Relaxed surfaces of TiVB4 (Immm)

Miller indices refer to the conventional cell with roughly a = 3.0 Å, b = 5.2 Å, c = 6.2 Å. A slab's termination, or an adsorbate's site, needn't be the most stable one. Unless it was free, the lattice is the bulk crystal's, which may come from another functional.

A (112) slab (24 B, 6 Ti and 6 V atoms), relaxed in r2SCAN:
36
Lattice="4.3267 0 0 -2.0809 5.6358 0 0 0 25.3583" pbc="T T F"
B 0.956 0.376 7.39
B -0.107 3.149 7.433
Ti 2.134 3.995 7.7
V 3.173 1.185 7.816
B 1.009 1.978 7.832
B -0.04 4.798 7.818
B 2.021 2.359 9.321
B 0.974 5.164 9.311
Ti 0.903 0.345 9.694
V -0.147 3.152 9.719
B 3.062 1.14 10.009
B 2.015 3.958 9.996
B -0.233 1.52 11.363
B -1.268 4.343 11.35
Ti 1.937 2.331 11.68
V 0.904 5.142 11.679
B 0.812 0.308 12.009
B -0.222 3.133 12.004
B 1.855 0.698 13.349
B 0.808 3.509 13.354
V -0.318 1.499 13.679
Ti -1.351 4.311 13.679
B 1.854 2.299 14.008
B 0.819 5.121 13.995
B 1.851 5.501 15.349
B 2.898 2.683 15.363
V 0.733 3.489 15.639
Ti 1.764 0.661 15.664
B -0.388 1.477 16.047
B -1.435 4.282 16.037
B 0.626 1.843 17.541
B -0.423 4.664 17.526
V 1.74 5.456 17.542
Ti 2.779 2.646 17.658
B 0.693 3.492 17.925
B 1.712 0.63 17.969

A (011) slab (16 B, 4 Ti and 4 V atoms), relaxed in r2SCAN with the first 10 atoms held:
24
Lattice="3.0071 0 0 1.5035 4.0571 0 0 0 29.3395" pbc="T T F"
Ti 3.007 1.447 11.679
B 1.504 3.201 12.016
B 1.504 2.091 13.345
V 3.007 3.837 13.675
B 3.007 1.526 14.005
B 3.007 0.416 15.334
Ti 1.504 2.17 15.671
B 3.007 3.925 16.008
B 3.007 2.815 17.337
V 3.007 0.504 17.667
B 1.504 3.029 7.416
Ti 1.504 0.653 7.716
B 3.007 2.425 7.829
B 3.007 1.356 9.305
V 1.504 3.101 9.716
B 1.504 0.794 9.993
B 3.007 3.748 11.34
B 1.504 2.247 17.993
B 1.504 1.144 19.335
Ti 3.007 2.898 19.652
B 3.007 0.589 20.03
V 1.504 1.263 21.546
B 1.504 3.564 21.531
B 3.007 2.924 21.953

A (123) slab (32 B, 8 Ti and 8 V atoms), relaxed in r2SCAN with the first 18 atoms held:
48
Lattice="4.3267 0 0 -1.036 7.8833 0 0 0 25.6457" pbc="T T F"
B 0.815 0.688 10.912
V 2.974 1.548 11.034
B 0.807 2.408 11.156
B 0.812 5.844 11.634
Ti 2.979 6.705 11.748
B 0.82 7.566 11.863
B 1.86 3.119 12.34
V -0.307 3.979 12.462
B 1.852 4.839 12.584
B 2.893 0.392 13.061
Ti 0.733 1.253 13.176
B 2.9 2.114 13.291
B 2.905 5.551 13.768
V 0.738 6.411 13.89
B 2.897 7.27 14.012
B 3.938 2.824 14.489
Ti 1.778 3.685 14.604
B -0.381 4.545 14.719
B 0.906 6.423 7.456
Ti 3.158 7.252 7.523
B 1.96 0.181 7.647
B 1.996 3.723 8.099
B 2.044 5.386 8.138
V -0.115 4.619 8.308
B 3.077 0.989 8.639
Ti 0.927 1.844 8.867
B 3.094 2.713 8.873
B 3.052 6.137 9.486
V 0.881 6.987 9.663
B 3.043 7.863 9.713
B -0.234 3.398 10.183
Ti 1.942 4.275 10.336
B -0.228 5.128 10.444
B 0.657 0.111 15.208
V 2.818 0.963 15.286
B 0.651 1.826 15.461
B 0.672 5.259 15.9
Ti 2.824 6.123 15.986
B 0.676 7.002 16.151
B 1.667 2.522 16.75
V 3.827 3.399 16.709
B 1.662 4.22 17
Ti 0.557 0.643 17.446
B 2.784 1.54 17.506
B 1.69 7.719 17.561
B 2.806 4.978 18.015
V 0.551 5.832 17.966
B 2.792 6.604 18.257

A (134) slab (40 B, 10 Ti and 10 V atoms), relaxed in r2SCAN with the first 18 atoms held:
60
Lattice="4.3267 0 0 0.009 10.4131 0 0 0 25.5174" pbc="T T F"
B 0.815 1.742 11.675
V 2.974 2.61 11.678
B 0.807 3.478 11.681
B 0.812 6.948 11.683
Ti 2.979 7.817 11.678
B 0.82 8.685 11.674
Ti 4.015 0.008 12.759
B 1.855 0.876 12.755
B 1.86 4.346 12.756
V 4.019 5.214 12.759
B 1.852 6.083 12.762
B 1.857 9.552 12.764
B 2.893 1.744 13.845
Ti 0.733 2.612 13.84
B 2.9 3.48 13.836
B 2.905 6.95 13.837
V 0.738 7.818 13.84
B 2.897 8.687 13.843
Ti 3.149 7.777 7.415
B 0.914 8.602 7.429
B 0.905 6.953 7.462
B 2.042 6.016 8.278
B 2.037 9.583 8.256
B 1.991 0.837 8.501
B 2 4.367 8.473
Ti 4.219 10.375 8.454
V 4.211 5.283 8.557
B 3.086 1.739 9.387
B 3.098 3.477 9.38
Ti 0.938 2.612 9.487
B 3.048 6.949 9.512
B 3.041 8.687 9.498
V 0.879 7.807 9.571
B 4.095 0.885 10.566
B 4.097 4.328 10.581
Ti 1.943 5.217 10.612
B 4.098 6.079 10.605
B 4.107 9.555 10.585
V 1.949 10.411 10.624
V 1.773 0.004 14.898
B 3.931 0.887 14.947
B 3.94 4.333 14.938
Ti 1.776 5.215 14.905
B 3.945 6.077 14.905
B 3.947 9.566 14.926
V 2.767 2.615 15.973
B 0.673 6.943 15.989
Ti 2.825 7.813 15.958
B 0.677 8.704 15.999
B 0.615 1.754 16.139
B 0.611 3.477 16.137
B 1.735 0.877 17.018
B 1.761 4.331 17.035
V 3.845 5.28 16.972
Ti 3.849 10.393 17.072
B 1.685 5.999 17.274
B 1.69 9.61 17.305
V 0.567 7.789 17.955
B 2.815 6.961 18.112
B 2.8 8.599 18.141

A (134) slab (40 B, 10 Ti and 10 V atoms), relaxed in r2SCAN:
60
Lattice="4.3267 0 0 0.009 10.4131 0 0 0 24.4379" pbc="T T F"
Ti 0.924 2.575 7.409
B 3.007 3.398 7.423
B 3.021 7.041 7.377
B 3.002 8.691 7.404
B 2.996 1.737 7.451
V 0.947 7.85 7.562
B 4.134 0.864 8.325
B 4.124 4.34 8.287
B 4.136 6.089 8.254
B 4.149 9.565 8.303
Ti 1.965 5.22 8.391
V 1.967 0.004 8.477
B 0.812 1.746 9.51
B 0.802 3.487 9.494
B 0.805 6.935 9.518
B 0.813 8.692 9.533
V 2.972 2.604 9.57
Ti 2.987 7.82 9.57
Ti 4.02 0.015 10.579
B 1.863 0.883 10.589
B 1.87 4.344 10.57
V 4.025 5.212 10.576
B 1.864 6.074 10.579
B 1.869 9.558 10.599
B 2.894 1.747 11.695
Ti 0.738 2.617 11.69
B 2.9 3.481 11.678
B 2.903 6.948 11.68
V 0.741 7.814 11.688
B 2.896 8.688 11.692
V 1.77 0.014 12.75
Ti 1.773 5.211 12.748
B 3.944 6.081 12.743
B 3.951 9.554 12.746
B 3.935 0.881 12.758
B 3.938 4.347 12.759
B 0.648 6.945 13.849
B 0.651 8.683 13.839
B 0.647 1.754 13.859
V 2.813 2.616 13.862
B 0.641 3.484 13.868
Ti 2.818 7.813 13.859
Ti 3.851 0.008 14.868
B 1.706 0.893 14.919
B 1.709 4.341 14.944
V 3.866 5.224 14.867
B 1.699 6.083 14.928
B 1.708 9.549 14.905
Ti 0.546 2.608 16.046
V 0.544 7.824 15.96
B 2.704 6.964 16.113
B 2.698 8.676 16.135
B 2.702 1.739 16.184
B 2.714 3.488 16.151
V 1.573 10.391 16.876
B 3.831 4.43 17.015
Ti 1.588 5.253 17.028
B 3.842 6.092 16.987
B 3.845 9.551 17.034
B 3.817 0.787 17.06

A (130) slab (28 B, 7 Ti and 7 V atoms), relaxed in r2SCAN:
42
Lattice="6.0668 0 0 2.8698 5.3451 0 0 0 23.7136" pbc="T T F"
B 3.801 0.352 7.346
B 6.77 2.233 7.344
Ti 4.45 2.662 7.335
B 2.108 3.182 7.346
B 5.17 4.909 7.344
V 0.002 0.001 7.469
B 4.517 0.884 8.827
Ti 2.229 1.333 8.826
B 6.002 1.788 8.83
B 2.915 3.561 8.827
V 6.694 4.004 8.838
B 4.415 4.442 8.83
B 3.769 0.448 10.349
B 6.744 2.227 10.347
B 2.177 3.108 10.349
B 5.152 4.888 10.347
V 4.462 2.669 10.36
Ti 8.931 5.342 10.362
B 4.511 0.89 11.856
V 2.226 1.331 11.857
B 6.008 1.773 11.858
B 2.918 3.553 11.856
Ti 6.694 4.004 11.857
B 4.404 4.455 11.858
B 3.776 0.436 13.367
B 6.75 2.215 13.365
Ti 4.458 2.666 13.351
B 2.17 3.12 13.367
B 5.145 4.9 13.365
V 8.927 5.339 13.354
B 4.517 0.875 14.884
Ti 2.223 1.33 14.888
B 6.002 1.779 14.887
B 2.908 3.566 14.884
V 6.695 4.004 14.875
B 4.407 4.447 14.887
V 4.451 2.662 16.245
Ti 0.002 0.001 16.379
B 3.749 0.43 16.369
B 6.718 2.311 16.368
B 2.152 3.1 16.369
B 5.214 4.826 16.368

A (001) slab (20 B, 5 Ti and 5 V atoms), relaxed in r2SCAN with the first 12 atoms held:
30
Lattice="3.0071 0 0 0 5.201 0 0 0 28.7189" pbc="T T F"
B 1.504 0.866 12.016
B 0 1.735 12.027
B 0 3.466 12.027
B 1.504 4.335 12.016
Ti 0 0 13.578
V 1.504 2.6 13.578
B 1.504 0.866 15.141
B 0 1.735 15.13
B 0 3.466 15.13
B 1.504 4.335 15.141
V 0 0 16.692
Ti 1.504 2.6 16.692
Ti 0 0 7.359
V 1.504 2.6 7.538
B 1.504 0.864 8.878
B 0 1.732 8.887
B 0 3.469 8.887
B 1.504 4.337 8.878
V 0 0 10.458
Ti 1.504 2.6 10.483
B 1.504 0.864 18.26
B 0 1.734 18.258
B 0 3.467 18.258
B 1.504 4.337 18.26
Ti 0 0 19.849
V 1.504 2.6 19.78
B 1.504 0.889 21.321
B 1.504 4.312 21.321
B 0 1.755 21.355
B 0 3.446 21.355

A (114) slab (64 B, 16 Ti and 16 V atoms), relaxed in r2SCAN:
96
Lattice="6.0077 0 0 -0.0129 12.1335 0 0 0 25.3902" pbc="T T F"
Ti -0.007 12.081 7.411
V 2.997 12.023 7.573
B 2.98 9.828 7.847
B 0.008 9.812 7.887
B 0.012 3.693 7.965
B 2.974 3.652 7.965
B 1.49 10.532 8.044
B 4.498 10.523 8.038
B 4.508 4.429 8.237
B 1.483 4.437 8.252
Ti 4.501 2.225 8.692
Ti 4.5 8.323 8.694
V 1.496 2.263 8.769
V 1.488 8.382 8.799
B 1.487 6.019 9.02
B 4.509 5.998 9.038
B 1.491 12.083 9.095
B 4.496 12.058 9.1
B -0.008 6.754 9.437
B 2.992 6.763 9.447
B 3.002 0.689 9.582
B 6.006 0.684 9.558
Ti 2.996 4.51 10.018
V -0.005 4.479 10.058
Ti 2.989 10.538 10.054
V 5.995 10.545 10.06
B 3 8.224 10.445
B 5.993 8.228 10.441
B 3.006 2.184 10.479
B 5.999 2.182 10.475
B 1.495 2.936 10.906
B 4.5 2.933 10.907
B 1.487 8.996 10.903
B 4.494 8.985 10.895
V 4.508 0.63 11.349
Ti 1.491 6.705 11.341
Ti 1.496 0.634 11.353
V 4.497 6.705 11.35
B 1.497 4.416 11.813
B 4.499 4.422 11.808
B 1.49 10.474 11.823
B 4.493 10.479 11.806
B 2.995 5.161 12.25
B 5.996 5.164 12.239
B 5.99 11.228 12.243
B 2.989 11.219 12.256
Ti -0.003 2.878 12.694
V 2.994 2.879 12.694
V 2.995 8.927 12.696
Ti 5.991 8.928 12.697
B 2.999 0.588 13.134
B 6.006 0.579 13.147
B 2.994 6.645 13.14
B -0.007 6.642 13.151
B 1.495 1.327 13.584
B 4.498 1.332 13.567
B 1.489 7.385 13.582
B 4.492 7.39 13.577
V 1.492 5.102 14.04
Ti 4.497 5.102 14.049
V 1.48 11.176 14.041
Ti 4.493 11.172 14.037
B 1.495 2.822 14.495
B 4.501 2.811 14.487
B 1.488 8.874 14.483
B 4.494 8.87 14.484
B 2.988 3.583 14.945
B 6.003 3.578 14.949
B 2.982 9.622 14.911
B 5.997 9.625 14.915
Ti 2.999 1.268 15.336
V 6.001 1.262 15.33
V 5.994 7.327 15.332
Ti 2.993 7.297 15.372
B 2.986 11.117 15.808
B 5.99 11.122 15.832
B 2.996 5.043 15.943
B 5.996 5.052 15.953
B 1.479 11.882 16.29
B 4.484 11.857 16.296
B 1.48 5.808 16.352
B 4.502 5.788 16.37
V 4.5 3.425 16.591
V 4.493 9.543 16.621
Ti 1.489 3.483 16.696
Ti 1.487 9.581 16.698
B 4.505 7.369 17.138
B 1.48 7.378 17.153
B 4.498 1.275 17.346
B 1.49 1.283 17.352
B 5.977 8.113 17.425
B 3.014 8.155 17.425
B 3.009 1.979 17.543
B 5.981 1.994 17.503
V 2.978 11.917 17.817
Ti 5.982 11.859 17.979

A (013) slab (24 B, 6 Ti and 6 V atoms), relaxed in r2SCAN with the first 15 atoms held:
36
Lattice="3.0071 0 0 1.5035 8.4 0 0 0 26.4349" pbc="T T F"
B 3.007 4.495 11.206
V 3.007 8.294 11.372
B 1.504 3.692 11.539
B 1.504 2.084 12.18
Ti 1.504 5.879 12.336
B 3.007 1.273 12.493
B 1.504 8.065 13.134
V 3.007 3.463 13.301
B 3.007 7.262 13.467
B 3.007 5.654 14.109
Ti 1.504 1.048 14.265
B 1.504 4.843 14.421
B 1.504 3.235 15.063
V 1.504 7.033 15.229
B 3.007 2.431 15.395
B 1.504 5.749 7.589
B 3.007 4.959 7.748
B 3.007 3.362 8.302
Ti 3.007 7.088 8.448
B 1.504 2.573 8.646
B 1.504 0.937 9.243
B 3.007 0.146 9.509
V 1.504 4.705 9.512
B 1.504 6.939 10.226
Ti 3.007 2.306 10.385
B 3.007 6.12 10.559
B 3.007 0.835 16.078
Ti 3.007 4.62 16.158
B 1.504 0.035 16.408
B 3.007 6.8 16.997
V 1.504 2.244 17.076
B 1.504 5.966 17.335
B 1.504 4.246 18.127
Ti 1.504 8.118 18.112
B 3.007 3.489 18.195
V 3.007 5.669 18.847

A (114) slab (32 B, 8 Ti and 8 V atoms), relaxed in r2SCAN with the first 20 atoms held:
48
Lattice="6.0077 0 0 -0.0065 6.0668 0 0 0 24.9491" pbc="T T F"
B 3.001 2.177 10.473
B 6.004 2.183 10.464
B 1.495 2.927 10.908
B 4.499 2.921 10.918
Ti 1.499 0.636 11.359
V 4.503 0.636 11.359
B 1.495 4.411 11.809
B 4.499 4.417 11.8
B 5.998 5.161 12.245
B 2.994 5.155 12.254
V 2.997 2.87 12.695
Ti 6.001 2.87 12.695
B 3.001 0.584 13.136
B 6.004 0.579 13.145
B 1.495 1.323 13.59
B 4.499 1.328 13.581
V 1.492 5.104 14.031
Ti 4.496 5.104 14.031
B 1.495 2.819 14.472
B 4.499 2.813 14.482
Ti 6 6.012 7.415
V 3.005 5.949 7.572
B 2.983 3.758 7.836
B 0.011 3.73 7.874
B 4.504 4.446 8.05
B 1.491 4.457 8.067
Ti 4.499 2.227 8.679
V 1.491 2.259 8.759
B 1.495 6.009 9.096
B 4.503 5.984 9.107
B 3.001 0.691 9.569
B 6.005 0.687 9.551
Ti 2.998 4.469 10.05
V 6.001 4.476 10.061
B -0.002 3.58 14.933
B 2.987 3.578 14.933
Ti 3.002 1.235 15.348
V 5.995 1.259 15.321
B 2.995 5.05 15.908
B 5.995 5.059 15.925
B 1.48 5.813 16.325
B 4.499 5.784 16.356
V 4.498 3.427 16.596
Ti 1.49 3.493 16.713
B 1.49 1.297 17.122
B 4.508 1.287 17.11
B 5.983 2.042 17.377
B 3.02 2.071 17.388

A (015) slab (36 B, 9 Ti and 9 V atoms), relaxed in r2SCAN with the first 20 atoms held:
54
Lattice="3.0071 0 0 1.5035 13.3701 0 0 0 25.1992" pbc="T T F"
B 3.007 10.241 10.581
B 3.007 8.557 10.984
Ti 3.007 1.451 11.091
B 1.504 7.714 11.197
B 1.504 6.031 11.6
V 3.007 12.292 11.696
B 3.007 5.183 11.792
B 3.007 3.499 12.196
Ti 1.504 9.763 12.302
B 1.504 2.656 12.409
B 1.504 0.973 12.812
V 3.007 7.234 12.908
B 3.007 0.125 13.004
B 1.504 11.811 13.407
Ti 1.504 4.705 13.513
B 3.007 10.969 13.62
B 3.007 9.285 14.023
V 3.007 2.176 14.119
B 1.504 8.437 14.215
B 1.504 6.753 14.618
Ti 1.503 3.203 7.537
B 1.504 10.313 7.547
B 3.007 9.526 7.598
B 3.007 7.856 7.936
V 3.007 0.839 8.238
B 1.504 7.028 8.168
B 1.504 5.317 8.517
Ti 3.007 11.536 8.626
B 3.007 4.498 8.666
B 3.007 2.819 9.185
V 1.504 9.016 9.325
B 1.504 1.949 9.379
B 1.504 0.243 9.739
Ti 3.007 6.51 9.861
B 1.504 12.768 9.944
B 1.504 11.09 10.376
V 1.503 3.988 10.496
Ti 3.007 13.003 14.719
B 3.007 5.911 14.816
B 3.007 4.225 15.251
V 1.503 10.474 15.32
B 1.504 3.393 15.484
B 1.504 1.701 15.834
Ti 3.007 7.987 15.944
B 3.007 0.826 16.047
V 1.504 5.466 16.448
B 1.503 12.489 16.536
B 3.007 11.653 16.72
Ti 3.007 2.848 17.133
B 3.007 9.99 17.074
B 1.503 9.136 17.247
V 1.503 0.371 17.532
B 3.007 6.506 17.635
B 1.504 7.334 17.591

A (105) slab (72 B, 18 Ti and 18 V atoms), relaxed in r2SCAN:
108
Lattice="8.5426 0 0 3.1665 9.9082 0 0 0 25.0573" pbc="T T F"
V 9.514 7.882 7.586
B 3.662 0.694 7.778
B 4.168 2.258 7.793
B 5.249 5.662 7.797
B 5.739 7.217 7.782
Ti 10.144 5.022 7.968
Ti 11.681 9.84 7.967
B 7.365 7.65 8.123
B 7.898 9.308 8.118
B 5.768 2.678 8.212
B 6.311 4.389 8.216
B 8.445 6.374 8.648
V 3.741 7.003 8.621
B 6.903 1.437 8.695
V 2.222 2.013 8.665
B 7.957 4.734 8.691
B 9.516 9.726 8.656
Ti 4.245 4.109 9.061
Ti 5.812 9.057 9.076
B 8.514 1.83 9.223
B 9.042 3.477 9.215
B 10.07 6.785 9.347
B 10.597 8.451 9.353
V 4.774 1.205 9.736
V 6.367 6.154 9.733
B 1.01 0.592 9.909
B 2.068 3.886 9.904
B 2.602 5.538 9.922
B 3.653 8.844 9.926
Ti 6.877 3.263 10.17
Ti 8.436 8.223 10.213
B 2.604 0.982 10.533
B 3.135 2.644 10.533
B 4.191 5.941 10.527
B 4.718 7.592 10.528
V 7.421 0.366 10.783
V 9.002 5.307 10.777
B 4.732 3.045 11.088
B 5.254 4.686 11.087
B 6.306 7.995 11.094
B 6.834 9.643 11.096
Ti 0.975 2.418 11.361
Ti 2.556 7.376 11.376
B 6.849 5.091 11.65
B 5.264 0.138 11.666
B 5.794 1.788 11.658
B 7.374 6.743 11.66
V 3.083 4.476 11.951
V 4.661 9.428 11.96
B 7.373 2.198 12.236
B 7.899 3.844 12.229
B 8.95 7.151 12.247
B 9.476 8.798 12.253
Ti 3.626 1.571 12.529
Ti 5.209 6.525 12.529
B 8.422 0.944 12.822
B 9.485 4.253 12.804
B 10.01 5.9 12.81
B 11.061 9.207 12.829
V 5.757 3.623 13.098
V 7.335 8.575 13.107
B 1.458 1.354 13.399
B 1.988 3.004 13.391
B 3.044 6.308 13.398
B 3.569 7.96 13.408
Ti 6.277 0.725 13.697
Ti 7.862 5.675 13.681
B 2.52 0.098 13.969
B 3.584 3.408 13.961
B 4.112 5.056 13.963
B 5.164 8.364 13.971
V 8.373 2.777 14.274
V 9.959 7.744 14.28
B 4.116 0.498 14.525
B 4.648 2.161 14.524
B 5.7 5.459 14.53
B 6.227 7.11 14.531
Ti 1.982 4.828 14.844
Ti 3.541 9.788 14.888
B 6.242 2.551 15.148
B 6.765 4.207 15.131
B 7.816 7.513 15.135
B 8.35 9.165 15.154
V 2.478 1.938 15.321
V 4.052 6.897 15.324
B 8.363 4.6 15.705
B 8.891 6.265 15.71
B 7.28 1.312 15.835
B 9.919 9.574 15.842
Ti 4.606 3.994 15.981
Ti 6.173 8.942 15.996
V 5.029 1.129 16.393
B 8.892 1.706 16.363
B 9.445 3.325 16.401
V 6.678 6.048 16.437
B 10.515 6.677 16.409
B 11.003 8.316 16.366
B 1.484 0.465 16.845
B 4.107 8.662 16.842
B 2.52 3.742 16.939
B 3.054 5.401 16.935
Ti 7.28 3.211 17.09
Ti 8.817 8.029 17.09
B 3.083 0.885 17.264
B 3.59 2.448 17.279
B 4.679 5.834 17.275
B 5.169 7.389 17.26
V 9.447 5.169 17.471

A (012) slab (32 B, 8 Ti and 8 V atoms), relaxed in r2SCAN with the first 18 atoms held:
48
Lattice="3.0071 0 0 0 12.1239 0 0 0 26.283" pbc="T T F"
Ti 0 3.199 11.358
V 0 9.261 11.358
B 0 5.485 11.798
B 0 11.553 11.807
B 1.504 10.801 12.244
B 1.504 4.745 12.254
V 1.504 0.968 12.694
Ti 1.504 7.03 12.694
B 1.504 3.259 13.143
B 1.504 9.316 13.134
B 0 2.508 13.58
B 0 8.576 13.589
V 0 4.799 14.029
Ti 0 10.861 14.029
B 0 1.023 14.469
B 0 7.09 14.479
B 1.504 0.283 14.925
B 1.504 6.339 14.916
V 1.504 10.046 7.579
B 1.504 0.159 7.895
B 0 11.559 8.05
Ti 0 7.725 8.68
V 0 1.579 8.814
B 0 9.977 9.112
B 0 3.97 9.162
B 1.504 3.213 9.375
B 1.504 9.209 9.578
V 1.504 5.371 10.078
Ti 1.504 11.512 10.06
B 1.504 1.687 10.444
B 1.504 7.679 10.41
B 0 0.927 10.92
B 0 6.944 10.86
V 1.504 8.642 15.319
Ti 1.504 2.581 15.388
B 1.504 10.899 15.821
B 1.504 4.86 15.893
B 0 4.117 16.286
B 0 10.146 16.282
V 0 0.345 16.631
Ti 0 6.45 16.684
B 0 2.594 17.147
B 0 8.643 17.294
B 1.504 7.928 17.492
B 1.504 1.865 17.61
Ti 1.504 10.28 18.05
B 1.504 0.371 18.404
B 0 11.739 18.692

A (012) slab (32 B, 8 Ti and 8 V atoms), relaxed in r2SCAN with the first 20 atoms held:
48
Lattice="3.0071 0 0 0 12.1239 0 0 0 24.9471" pbc="T T F"
B 0 3.891 10.471
B 0 9.947 10.462
B 1.504 3.14 10.908
B 1.504 9.207 10.918
V 1.504 5.431 11.358
Ti 1.504 11.493 11.358
B 1.504 1.654 11.798
B 1.504 7.722 11.807
B 0 6.97 12.244
B 0 0.914 12.254
Ti 0 3.199 12.694
V 0 9.261 12.694
B 0 5.485 13.134
B 0 11.553 13.143
B 1.504 4.745 13.589
B 1.504 10.801 13.58
V 1.504 0.968 14.029
Ti 1.504 7.03 14.029
B 1.504 3.259 14.479
B 1.504 9.316 14.469
Ti 0 12.101 7.43
V 0 6.239 7.568
B 0 2.259 7.856
B 0 8.459 7.852
B 1.504 1.562 8.054
B 1.504 7.732 8.053
Ti 1.504 3.815 8.667
V 1.504 9.89 8.77
B 1.504 0.061 9.098
B 1.504 6.145 9.1
B 0 5.376 9.562
B 0 11.435 9.559
V 0 1.588 10.052
Ti 0 7.668 10.054
B 0 2.489 14.946
B 0 8.554 14.916
V 0 4.832 15.322
Ti 0 10.884 15.343
B 0 1.013 15.928
B 0 7.087 15.899
B 1.504 0.262 16.338
B 1.504 6.357 16.344
V 1.504 8.661 16.585
Ti 1.504 2.628 16.719
B 1.504 4.835 17.099
B 1.504 10.781 17.125
B 0 4.088 17.379
B 0 9.997 17.376
